Crystal record: BaSrAu2Si2 (P-6m2)

BaSrAu2Si2 was derived from SrAuSi (P-6m2; itself a constructed crystal) by making a 1 + 1 superlattice of Sr and Ba (0001) planes (on the ordered crystal's own axes).

How was it computed?
r2SCAN: meta-GGA DFT (VASP), gave the structure
HSE06: hybrid DFT (VASP), at the r2SCAN geometry
PBEsol: plane-wave DFT (VASP), relaxed for itself
SevenNet-l3i5: machine-learned potential, relaxed for itself

Computing times, on virtual CPUs of a shared Intel Xeon server
Method | k-points | One run
r2SCAN (VASP) | 11×11×5 | not given
r2SCAN (GPAW) | 11×11×5 | 3.1 min on 4 CPUs
PBEsol (VASP) | 11×11×5 | not given
MS-PBEl (VASP) | 11×11×5 | not given
r2SCAN+D3(BJ) (GPAW) | 11×11×5 | 3.3 min on 4 CPUs
HSE06 (VASP) | 10×10×6 | not given
SevenNet-l3i5 | n/a | under 1 s on 1 CPU
One run is the wall time to compute the 6-atom cell from scratch, at fixed geometry with those k-points, plus any analysis of its bands, orbitals and charges, which differs between methods. HSE06 (VASP) takes its exact exchange from every second k-point along each axis.

HSE06 tends to make a metal's bands too wide and its moments too large, so a GGA is often nearer to measurement. The density of states is a broadened average over interpolated bands, and can be 20% or more from the value at the Fermi level itself.

Where are the atoms?
The crystal is hexagonal (P-6m2). Its primitive cell in extended XYZ format, in Å:
6
Lattice="4.3093 0 0 -2.1547 3.732 0 0 0 9.6324" pbc="T T T"
Si 2.155 1.244 2.502
Si 2.155 1.244 7.131
Ba 0 0 0
Sr 0 0 4.816
Au 0 2.488 2.529
Au 0 2.488 7.103

What is known of its stability?
At 0 K, SevenNet-l3i5 finds no imaginary vibration in a supercell of 24 atoms.

What does the calculation predict?
Property | r2SCAN | HSE06 | PBEsol | SevenNet-l3i5
Formation energy (eV/atom) | −0.693 | n/a | −0.645 | −0.616
Volume per atom (Å³) | 25.82 | n/a | 25.05 | 26.48
Bulk modulus (GPa) | n/a | n/a | n/a | 58
Density of states within 0.4 eV of E_F (states/eV per atom) | 0.57 | 0.48 | 0.61 | n/a

It has no band gap in r2SCAN, and the states at the Fermi level are mainly Si p and Au d. It has none in HSE06 either.